Relaxed structures: Sc3GaO

One point defect at a time was put into Sc3GaO: O vacancy; Ga-on-Sc antisite. The perfect cell has 40 atoms. Its lattice was held, and the atoms relaxed.

A neutral O vacancy in Sc3GaO (Pm-3m), 40-atom cell, relaxed in r2SCAN:
{"group": "Pm-3m", "cell": {"a": 8.673}, "sites": [["Ga", "8g", 0.2501, 0.2501, 0.2501], ["O", "1b", 0.5, 0.5, 0.5], ["O", "3c", 0, 0.5, 0.5], ["O", "3d", 0, 0, 0.5], ["Sc", "6e", 0, 0, 0.249], ["Sc", "6f", 0.2504, 0.5, 0.5], ["Sc", "12h", 0, 0.2496, 0.5]]}

A neutral O vacancy in Sc3GaO (Pm-3m), 40-atom cell, relaxed in PBEsol:
{"group": "Pm-3m", "cell": {"a": 8.603}, "sites": [["Ga", "8g", 0.2502, 0.2502, 0.2502], ["O", "1b", 0.5, 0.5, 0.5], ["O", "3c", 0, 0.5, 0.5], ["O", "3d", 0, 0, 0.5], ["Sc", "6e", 0, 0, 0.2496], ["Sc", "6f", 0.2504, 0.5, 0.5], ["Sc", "12h", 0, 0.2496, 0.5]]}

A neutral Ga-on-Sc antisite in Sc3GaO (Pm-3m), 40-atom cell, relaxed in r2SCAN:
{"group": "Amm2", "cell": {"a": 8.673, "b": 12.266, "c": 12.266}, "sites": [["Ga", "2a", 0, 0, 0.0043], ["Ga", "2a", 0, 0, 0.4927], ["Ga", "2a", 0, 0, 0.7518], ["Ga", "2b", 0.5, 0, 0.4993], ["Ga", "2b", 0.5, 0, 0.999], ["Ga", "4d", 0, 0.2441, 0.2493], ["Ga", "4e", 0.5, 0.2499, 0.7494], ["O", "4c", 0.2494, 0, 0.2491], ["O", "4c", 0.2634, 0, 0.7493], ["O", "8f", 0.2494, 0.2497, 0.4995], ["Sc", "2a", 0, 0, 0.2484], ["Sc", "2b", 0.5, 0, 0.2498], ["Sc", "2b", 0.5, 0, 0.7477], ["Sc", "4d", 0, 0.2489, 0.9991], ["Sc", "4e", 0.5, 0.2489, 0.4998], ["Sc", "8f", 0.2349, 0.1239, 0.6252], ["Sc", "8f", 0.2393, 0.1243, 0.8735], ["Sc", "8f", 0.2485, 0.1251, 0.3745], ["Sc", "8f", 0.2498, 0.1253, 0.1241]]}

A neutral Ga-on-Sc antisite in Sc3GaO (Pm-3m), 40-atom cell, relaxed in PBEsol:
{"group": "Amm2", "cell": {"a": 8.603, "b": 12.166, "c": 12.166}, "sites": [["Ga", "2a", 0, 0, 0.0042], ["Ga", "2a", 0, 0, 0.4938], ["Ga", "2a", 0, 0, 0.7502], ["Ga", "2b", 0.5, 0, 0.4995], ["Ga", "2b", 0.5, 0, 0.999], ["Ga", "4d", 0, 0.2448, 0.2493], ["Ga", "4e", 0.5, 0.2497, 0.7493], ["O", "4c", 0.2495, 0, 0.2492], ["O", "4c", 0.2622, 0, 0.7493], ["O", "8f", 0.2493, 0.2499, 0.4994], ["Sc", "2a", 0, 0, 0.249], ["Sc", "2b", 0.5, 0, 0.2495], ["Sc", "2b", 0.5, 0, 0.7488], ["Sc", "4d", 0, 0.2496, 0.9992], ["Sc", "4e", 0.5, 0.2496, 0.4995], ["Sc", "8f", 0.2383, 0.1242, 0.625], ["Sc", "8f", 0.2399, 0.1244, 0.8736], ["Sc", "8f", 0.2491, 0.1251, 0.3745], ["Sc", "8f", 0.2496, 0.1252, 0.1241]]}
